Relaxed structures from a DFT study of atomic H adsorbed on bare tetragonal W2N(001), of the β-Mo2N type

They can include metastable forms and reference structures, such as a clean host or a free molecule. Learned potentials proposed many of the starting structures, and made any amorphous part.

A slab (1 H, 32 N and 64 W atoms), relaxed in rev-vdW-DF2 with the first 48 atoms held:
97
Lattice="12.1522 0 0 0 12.1522 0 0 0 23.0943" pbc="T T F"
W 3.038 0 5.02
W 9.114 0 5.02
W 0 3.038 5.02
W 6.076 3.038 5.02
W 3.038 6.076 5.02
W 9.114 6.076 5.02
W 0 9.114 5.02
W 6.076 9.114 5.02
N 4.557 1.519 5.164
N 10.633 1.519 5.164
N 1.519 4.557 5.164
N 7.595 4.557 5.164
N 4.557 7.595 5.164
N 10.633 7.595 5.164
N 1.519 10.633 5.164
N 7.595 10.633 5.164
W 0 0 5.308
W 6.076 0 5.308
W 3.038 3.038 5.308
W 9.114 3.038 5.308
W 0 6.076 5.308
W 6.076 6.076 5.308
W 3.038 9.114 5.308
W 9.114 9.114 5.308
W 1.519 1.519 6.989
W 7.595 1.519 6.989
W 4.557 4.557 6.989
W 10.633 4.557 6.989
W 1.519 7.595 6.989
W 7.595 7.595 6.989
W 4.557 10.633 6.989
W 10.633 10.633 6.989
N 3.038 0 7.132
N 9.114 0 7.132
N 0 3.038 7.132
N 6.076 3.038 7.132
N 3.038 6.076 7.132
N 9.114 6.076 7.132
N 0 9.114 7.132
N 6.076 9.114 7.132
W 4.557 1.519 7.276
W 10.633 1.519 7.276
W 1.519 4.557 7.276
W 7.595 4.557 7.276
W 4.557 7.595 7.276
W 10.633 7.595 7.276
W 1.519 10.633 7.276
W 7.595 10.633 7.276
N 7.595 1.519 9.049
N 1.519 1.519 9.12
N 4.564 4.551 9.122
N 10.628 4.552 9.121
N 1.519 7.595 9.124
N 7.595 7.595 9.12
N 4.563 10.639 9.121
N 10.626 10.64 9.122
W 6.101 0.025 9.179
W 12.145 0.002 9.184
W 3.044 3.036 9.185
W 9.089 3.013 9.18
W 6.078 6.069 9.184
W 12.149 6.073 9.187
W 3.041 9.117 9.187
W 9.112 9.121 9.184
W 3.043 0.003 9.386
W 9.098 0.016 9.412
W 6.092 3.022 9.412
W 12.148 3.035 9.386
W 3.039 6.075 9.387
W 9.111 6.071 9.386
W -0.001 9.115 9.387
W 6.079 9.119 9.386
W 4.547 1.499 11.049
W 10.644 1.538 11.048
W 1.524 4.557 11.04
W 7.614 4.568 11.048
W 4.559 7.589 11.04
W 10.632 7.6 11.04
W 1.513 10.634 11.04
W 7.575 10.623 11.048
W 1.52 1.519 11.136
W 4.556 4.557 11.136
W 10.658 4.582 11.136
W 1.519 7.595 11.137
W 7.595 7.595 11.136
W 4.531 10.607 11.136
W 10.633 10.632 11.136
W 7.596 1.52 11.242
N 12.149 0.002 11.397
N 3.041 3.036 11.398
N 9.128 3.051 11.36
N 0.007 6.084 11.409
N 6.078 6.072 11.397
N 3.03 9.106 11.41
N 9.111 9.117 11.397
N 6.063 12.14 11.358
H 7.596 1.52 12.99

A slab (1 H, 32 N and 64 W atoms), relaxed in vdW-DF2 with the first 48 atoms held:
97
Lattice="12.4571 0 0 0 12.4571 0 0 0 23.6739" pbc="T T F"
W 3.115 0 5.146
W 9.343 0 5.146
W 0 3.115 5.146
W 6.228 3.115 5.146
W 3.115 6.228 5.146
W 9.343 6.228 5.146
W 0 9.343 5.146
W 6.228 9.343 5.146
N 4.671 1.557 5.294
N 10.9 1.557 5.294
N 1.557 4.671 5.294
N 7.786 4.671 5.294
N 4.671 7.786 5.294
N 10.9 7.786 5.294
N 1.557 10.9 5.294
N 7.786 10.9 5.294
W 0 0 5.441
W 6.228 0 5.441
W 3.115 3.115 5.441
W 9.343 3.115 5.441
W 0 6.228 5.441
W 6.228 6.228 5.441
W 3.115 9.343 5.441
W 9.343 9.343 5.441
W 1.557 1.557 7.164
W 7.786 1.557 7.164
W 4.671 4.671 7.164
W 10.9 4.671 7.164
W 1.557 7.786 7.164
W 7.786 7.786 7.164
W 4.671 10.9 7.164
W 10.9 10.9 7.164
N 3.115 0 7.311
N 9.343 0 7.311
N 0 3.115 7.311
N 6.228 3.115 7.311
N 3.115 6.228 7.311
N 9.343 6.228 7.311
N 0 9.343 7.311
N 6.228 9.343 7.311
W 4.671 1.557 7.458
W 10.9 1.557 7.458
W 1.557 4.671 7.458
W 7.786 4.671 7.458
W 4.671 7.786 7.458
W 10.9 7.786 7.458
W 1.557 10.9 7.458
W 7.786 10.9 7.458
W 6.234 0.006 9.311
N 7.777 1.548 9.301
W 12.441 0 9.352
N 1.545 1.544 9.361
W 3.12 3.115 9.419
W 9.32 3.092 9.437
N 4.679 4.661 9.364
N 10.902 4.674 9.363
W 0.009 6.237 9.359
W 6.228 6.212 9.352
N 1.56 7.789 9.362
N 7.773 7.774 9.36
W 3.12 9.348 9.422
W 9.344 9.349 9.418
N 4.684 10.913 9.363
N 10.889 10.908 9.364
W 3.123 0.01 9.678
W 9.336 0.042 9.708
W 0.006 3.118 9.672
W 6.27 3.108 9.708
W 3.122 6.232 9.678
W 9.346 6.234 9.671
W 0.004 9.351 9.678
W 6.238 9.351 9.678
W 4.727 1.472 11.322
W 10.98 1.518 11.34
W 1.5 4.731 11.327
W 7.747 4.751 11.339
W 4.741 7.716 11.329
W 10.958 7.729 11.326
W 1.488 10.969 11.329
W 7.7 10.956 11.321
W 1.667 1.656 11.439
W 4.595 4.596 11.44
W 10.86 4.631 11.43
W 1.63 7.858 11.439
W 7.885 7.895 11.438
W 4.559 10.787 11.444
W 10.825 10.824 11.44
N 6.235 0.007 11.53
N 0.005 0.015 11.597
W 7.907 1.678 11.557
N 0.007 6.237 11.628
N 6.244 6.233 11.598
N 9.39 3.161 11.737
N 3.131 3.129 11.751
N 3.096 9.324 11.751
N 9.357 9.359 11.751
H 7.831 1.603 13.309

A slab (1 H, 32 N and 64 W atoms), relaxed in RPBE with the first 48 atoms held:
97
Lattice="12.2417 0 0 0 12.2417 0 0 0 23.2645" pbc="T T F"
W 3.061 0 5.057
W 9.181 0 5.057
W 0 3.061 5.057
W 6.121 3.061 5.057
W 3.061 6.121 5.057
W 9.181 6.121 5.057
W 0 9.181 5.057
W 6.121 9.181 5.057
N 4.59 1.53 5.202
N 10.712 1.53 5.202
N 1.53 4.59 5.202
N 7.651 4.59 5.202
N 4.59 7.651 5.202
N 10.712 7.651 5.202
N 1.53 10.712 5.202
N 7.651 10.712 5.202
W 0 0 5.347
W 6.121 0 5.347
W 3.061 3.061 5.347
W 9.181 3.061 5.347
W 0 6.121 5.347
W 6.121 6.121 5.347
W 3.061 9.181 5.347
W 9.181 9.181 5.347
W 1.53 1.53 7.04
W 7.651 1.53 7.04
W 4.59 4.59 7.04
W 10.712 4.59 7.04
W 1.53 7.651 7.04
W 7.651 7.651 7.04
W 4.59 10.712 7.04
W 10.712 10.712 7.04
N 3.061 0 7.185
N 9.181 0 7.185
N 0 3.061 7.185
N 6.121 3.061 7.185
N 3.061 6.121 7.185
N 9.181 6.121 7.185
N 0 9.181 7.185
N 6.121 9.181 7.185
W 4.59 1.53 7.329
W 10.712 1.53 7.329
W 1.53 4.59 7.329
W 7.651 4.59 7.329
W 4.59 7.651 7.329
W 10.712 7.651 7.329
W 1.53 10.712 7.329
W 7.651 10.712 7.329
N 7.651 1.53 9.114
N 1.53 1.53 9.189
N 4.597 4.583 9.191
N 10.707 4.586 9.19
N 1.53 7.651 9.193
N 7.651 7.651 9.189
N 4.596 10.717 9.189
N 10.704 10.719 9.191
W 6.149 0.028 9.261
W 12.234 0.002 9.264
W 9.153 3.032 9.262
W 3.067 3.058 9.264
W 6.123 6.114 9.264
W 12.24 6.119 9.266
W 3.063 9.184 9.266
W 9.179 9.188 9.264
W 3.064 0.002 9.458
W 9.163 0.018 9.489
W 6.139 3.042 9.489
W 12.238 3.059 9.458
W 3.061 6.119 9.461
W 9.18 6.117 9.458
W 6.123 9.185 9.458
W 12.24 9.182 9.461
W 4.579 1.509 11.125
W 10.724 1.55 11.125
W 1.536 4.589 11.116
W 7.671 4.602 11.125
W 4.593 7.644 11.116
W 10.709 7.657 11.116
W 1.523 10.714 11.116
W 7.63 10.701 11.125
W 1.531 1.53 11.212
W 4.59 4.589 11.213
W 10.739 4.618 11.212
W 1.53 7.651 11.215
W 7.651 7.651 11.212
W 4.561 10.682 11.212
W 10.71 10.711 11.213
W 7.653 1.532 11.331
N 12.238 0.002 11.505
N 3.063 3.058 11.506
N 9.198 3.077 11.465
N 0.007 6.129 11.517
N 6.123 6.117 11.505
N 3.052 9.173 11.517
N 9.178 9.184 11.506
N 6.105 12.226 11.462
H 7.653 1.532 13.079

A slab (32 N and 64 W atoms), relaxed in rev-vdW-DF2 with the first 48 atoms held:
96
Lattice="12.1522 0 0 0 12.1522 0 0 0 23.0943" pbc="T T F"
W 3.038 0 5.02
W 9.114 0 5.02
W 0 3.038 5.02
W 6.076 3.038 5.02
W 3.038 6.076 5.02
W 9.114 6.076 5.02
W 0 9.114 5.02
W 6.076 9.114 5.02
N 4.557 1.519 5.164
N 10.633 1.519 5.164
N 1.519 4.557 5.164
N 7.595 4.557 5.164
N 4.557 7.595 5.164
N 10.633 7.595 5.164
N 1.519 10.633 5.164
N 7.595 10.633 5.164
W 0 0 5.308
W 6.076 0 5.308
W 3.038 3.038 5.308
W 9.114 3.038 5.308
W 0 6.076 5.308
W 6.076 6.076 5.308
W 3.038 9.114 5.308
W 9.114 9.114 5.308
W 1.519 1.519 6.989
W 7.595 1.519 6.989
W 4.557 4.557 6.989
W 10.633 4.557 6.989
W 1.519 7.595 6.989
W 7.595 7.595 6.989
W 4.557 10.633 6.989
W 10.633 10.633 6.989
N 3.038 0 7.132
N 9.114 0 7.132
N 0 3.038 7.132
N 6.076 3.038 7.132
N 3.038 6.076 7.132
N 9.114 6.076 7.132
N 0 9.114 7.132
N 6.076 9.114 7.132
W 4.557 1.519 7.276
W 10.633 1.519 7.276
W 1.519 4.557 7.276
W 7.595 4.557 7.276
W 4.557 7.595 7.276
W 10.633 7.595 7.276
W 1.519 10.633 7.276
W 7.595 10.633 7.276
N 1.519 1.52 9.12
N 7.595 1.519 9.12
N 4.557 4.558 9.12
N 10.633 4.558 9.12
N 1.519 7.596 9.12
N 7.595 7.595 9.12
N 4.557 10.634 9.12
N 10.633 10.633 9.12
W 0 0 9.183
W 6.076 0 9.183
W 3.038 3.038 9.184
W 9.114 3.038 9.183
W 0 6.076 9.183
W 6.076 6.076 9.183
W 3.038 9.114 9.183
W 9.114 9.114 9.183
W 3.038 0 9.389
W 9.114 0 9.389
W -0.001 3.038 9.389
W 6.076 3.039 9.389
W 3.038 6.076 9.389
W 9.114 6.077 9.389
W 0 9.115 9.389
W 6.076 9.115 9.389
W 4.557 1.519 11.047
W 10.633 1.519 11.047
W 1.518 4.558 11.047
W 7.594 4.558 11.047
W 4.558 7.595 11.047
W 10.633 7.595 11.047
W 1.518 10.634 11.047
W 7.594 10.634 11.047
W 1.519 1.52 11.138
W 7.596 1.52 11.138
W 4.556 4.556 11.138
W 10.632 4.557 11.138
W 1.52 7.595 11.138
W 7.596 7.596 11.138
W 4.556 10.632 11.138
W 10.633 10.633 11.138
N -0.001 0 11.395
N 6.076 0 11.395
N 3.037 3.038 11.396
N 9.114 3.039 11.396
N 0 6.076 11.395
N 6.076 6.077 11.394
N 3.038 9.114 11.396
N 9.114 9.115 11.396

A slab (32 N and 64 W atoms), relaxed in vdW-DF2 with the first 48 atoms held:
96
Lattice="12.4571 0 0 0 12.4571 0 0 0 23.6739" pbc="T T F"
W 3.115 0 5.146
W 9.343 0 5.146
W 0 3.115 5.146
W 6.228 3.115 5.146
W 3.115 6.228 5.146
W 9.343 6.228 5.146
W 0 9.343 5.146
W 6.228 9.343 5.146
N 4.671 1.557 5.294
N 10.9 1.557 5.294
N 1.557 4.671 5.294
N 7.786 4.671 5.294
N 4.671 7.786 5.294
N 10.9 7.786 5.294
N 1.557 10.9 5.294
N 7.786 10.9 5.294
W 0 0 5.441
W 6.228 0 5.441
W 3.115 3.115 5.441
W 9.343 3.115 5.441
W 0 6.228 5.441
W 6.228 6.228 5.441
W 3.115 9.343 5.441
W 9.343 9.343 5.441
W 1.557 1.557 7.164
W 7.786 1.557 7.164
W 4.671 4.671 7.164
W 10.9 4.671 7.164
W 1.557 7.786 7.164
W 7.786 7.786 7.164
W 4.671 10.9 7.164
W 10.9 10.9 7.164
N 3.115 0 7.311
N 9.343 0 7.311
N 0 3.115 7.311
N 6.228 3.115 7.311
N 3.115 6.228 7.311
N 9.343 6.228 7.311
N 0 9.343 7.311
N 6.228 9.343 7.311
W 4.671 1.557 7.458
W 10.9 1.557 7.458
W 1.557 4.671 7.458
W 7.786 4.671 7.458
W 4.671 7.786 7.458
W 10.9 7.786 7.458
W 1.557 10.9 7.458
W 7.786 10.9 7.458
W 0 0 9.407
W 6.229 0 9.407
N 1.557 1.558 9.358
N 7.785 1.558 9.358
W 3.114 3.115 9.408
W 9.343 3.115 9.408
N 4.671 4.672 9.358
N 10.9 4.672 9.358
W 0 6.229 9.407
W 6.229 6.229 9.407
N 1.557 7.786 9.358
N 7.785 7.786 9.358
W 3.114 9.343 9.408
W 9.343 9.343 9.408
N 4.671 10.901 9.358
N 10.9 10.9 9.358
W 3.114 0 9.675
W 9.343 0.001 9.675
W -0.001 3.115 9.675
W 6.228 3.115 9.675
W 3.114 6.229 9.675
W 9.343 6.229 9.675
W 0 9.344 9.675
W 6.229 9.344 9.675
W 4.672 1.557 11.34
W 10.9 1.557 11.34
W 1.556 4.673 11.34
W 7.785 4.673 11.34
W 4.672 7.785 11.34
W 10.9 7.786 11.34
W 1.556 10.901 11.34
W 7.785 10.901 11.34
W 1.557 1.558 11.435
W 7.786 1.558 11.435
W 4.67 4.67 11.435
W 10.899 4.671 11.435
W 1.558 7.786 11.435
W 7.787 7.787 11.435
W 4.67 10.899 11.435
W 10.899 10.9 11.435
N -0.001 0 11.683
N 6.228 0 11.682
N 3.114 3.115 11.684
N 9.342 3.115 11.683
N 0 6.229 11.683
N 6.228 6.229 11.682
N 3.114 9.343 11.684
N 9.343 9.344 11.683

A slab (32 N and 64 W atoms), relaxed in RPBE with the first 48 atoms held:
96
Lattice="12.2417 0 0 0 12.2417 0 0 0 23.2645" pbc="T T F"
W 3.061 0 5.057
W 9.181 0 5.057
W 0 3.061 5.057
W 6.121 3.061 5.057
W 3.061 6.121 5.057
W 9.181 6.121 5.057
W 0 9.181 5.057
W 6.121 9.181 5.057
N 4.59 1.53 5.202
N 10.712 1.53 5.202
N 1.53 4.59 5.202
N 7.651 4.59 5.202
N 4.59 7.651 5.202
N 10.712 7.651 5.202
N 1.53 10.712 5.202
N 7.651 10.712 5.202
W 0 0 5.347
W 6.121 0 5.347
W 3.061 3.061 5.347
W 9.181 3.061 5.347
W 0 6.121 5.347
W 6.121 6.121 5.347
W 3.061 9.181 5.347
W 9.181 9.181 5.347
W 1.53 1.53 7.04
W 7.651 1.53 7.04
W 4.59 4.59 7.04
W 10.712 4.59 7.04
W 1.53 7.651 7.04
W 7.651 7.651 7.04
W 4.59 10.712 7.04
W 10.712 10.712 7.04
N 3.061 0 7.185
N 9.181 0 7.185
N 0 3.061 7.185
N 6.121 3.061 7.185
N 3.061 6.121 7.185
N 9.181 6.121 7.185
N 0 9.181 7.185
N 6.121 9.181 7.185
W 4.59 1.53 7.329
W 10.712 1.53 7.329
W 1.53 4.59 7.329
W 7.651 4.59 7.329
W 4.59 7.651 7.329
W 10.712 7.651 7.329
W 1.53 10.712 7.329
W 7.651 10.712 7.329
N 1.53 1.531 9.19
N 7.651 1.531 9.189
N 4.59 4.591 9.189
N 10.711 4.591 9.189
N 1.53 7.652 9.19
N 7.651 7.651 9.189
N 4.59 10.712 9.189
N 10.711 10.712 9.19
W 0 0 9.263
W 6.121 0 9.263
W 3.06 3.061 9.264
W 9.181 3.061 9.264
W 0 6.121 9.263
W 6.121 6.121 9.263
W 3.06 9.182 9.264
W 9.181 9.182 9.264
W 3.06 0 9.463
W 9.181 0.001 9.463
W -0.001 3.061 9.463
W 6.121 3.061 9.463
W 3.06 6.121 9.463
W 9.181 6.121 9.462
W 0 9.182 9.463
W 6.121 9.182 9.463
W 4.591 1.53 11.124
W 10.712 1.53 11.124
W 1.529 4.592 11.124
W 7.65 4.592 11.124
W 4.591 7.651 11.124
W 10.712 7.651 11.124
W 1.53 10.712 11.124
W 7.65 10.713 11.124
W 1.53 1.531 11.215
W 7.652 1.531 11.215
W 4.59 4.59 11.215
W 10.711 4.59 11.215
W 1.531 7.651 11.215
W 7.652 7.652 11.215
W 4.59 10.71 11.215
W 10.711 10.711 11.215
N -0.001 0 11.504
N 6.12 0 11.503
N 3.06 3.061 11.505
N 9.181 3.061 11.504
N 0 6.121 11.504
N 6.12 6.121 11.503
N 3.06 9.181 11.505
N 9.181 9.182 11.504

A slab (32 N and 64 W atoms), relaxed in vdW-DF2 with the first 48 atoms held:
96
Lattice="12.4571 0 0 0 12.4571 0 0 0 23.6739" pbc="T T F"
W 3.115 0 5.146
W 9.343 0 5.146
W 0 3.115 5.146
W 6.228 3.115 5.146
W 3.115 6.228 5.146
W 9.343 6.228 5.146
W 0 9.343 5.146
W 6.228 9.343 5.146
N 4.671 1.557 5.294
N 10.9 1.557 5.294
N 1.557 4.671 5.294
N 7.786 4.671 5.294
N 4.671 7.786 5.294
N 10.9 7.786 5.294
N 1.557 10.9 5.294
N 7.786 10.9 5.294
W 0 0 5.441
W 6.228 0 5.441
W 3.115 3.115 5.441
W 9.343 3.115 5.441
W 0 6.228 5.441
W 6.228 6.228 5.441
W 3.115 9.343 5.441
W 9.343 9.343 5.441
W 1.557 1.557 7.164
W 7.786 1.557 7.164
W 4.671 4.671 7.164
W 10.9 4.671 7.164
W 1.557 7.786 7.164
W 7.786 7.786 7.164
W 4.671 10.9 7.164
W 10.9 10.9 7.164
N 3.115 0 7.311
N 9.343 0 7.311
N 0 3.115 7.311
N 6.228 3.115 7.311
N 3.115 6.228 7.311
N 9.343 6.228 7.311
N 0 9.343 7.311
N 6.228 9.343 7.311
W 4.671 1.557 7.458
W 10.9 1.557 7.458
W 1.557 4.671 7.458
W 7.786 4.671 7.458
W 4.671 7.786 7.458
W 10.9 7.786 7.458
W 1.557 10.9 7.458
W 7.786 10.9 7.458
W -0.001 0.001 9.347
W 6.229 0.001 9.343
W 6.229 6.228 9.347
N 7.777 1.549 9.362
N 1.55 1.551 9.362
W 3.114 3.116 9.421
W 9.343 3.114 9.422
N 4.677 4.677 9.361
N 10.904 4.676 9.362
W 0.001 6.229 9.351
N 1.552 7.781 9.361
N 7.78 7.779 9.362
W 3.116 9.345 9.42
W 9.344 9.343 9.42
N 4.678 10.906 9.362
N 10.905 10.905 9.361
W 3.117 0.003 9.68
W 9.349 0.007 9.681
W 0.002 3.116 9.681
W 6.235 3.121 9.682
W 3.116 6.23 9.679
W 9.345 6.23 9.68
W 0.001 9.344 9.679
W 6.232 9.345 9.68
W 4.74 1.492 11.331
W 10.967 1.492 11.335
W 1.493 4.739 11.332
W 7.72 4.738 11.335
W 4.738 7.721 11.331
W 10.966 7.721 11.332
W 1.492 10.966 11.331
W 7.72 10.969 11.331
W 1.654 1.65 11.442
W 7.888 1.659 11.443
W 4.582 4.582 11.442
W 10.817 4.588 11.441
W 1.646 7.875 11.441
W 7.879 7.882 11.442
W 4.578 10.806 11.442
W 10.811 10.811 11.442
N 0.003 0.003 11.59
N 6.232 0.004 11.581
N 0.003 6.232 11.599
N 6.231 6.231 11.59
N 3.116 3.118 11.754
N 9.354 3.125 11.756
N 3.112 9.34 11.751
N 9.347 9.345 11.753
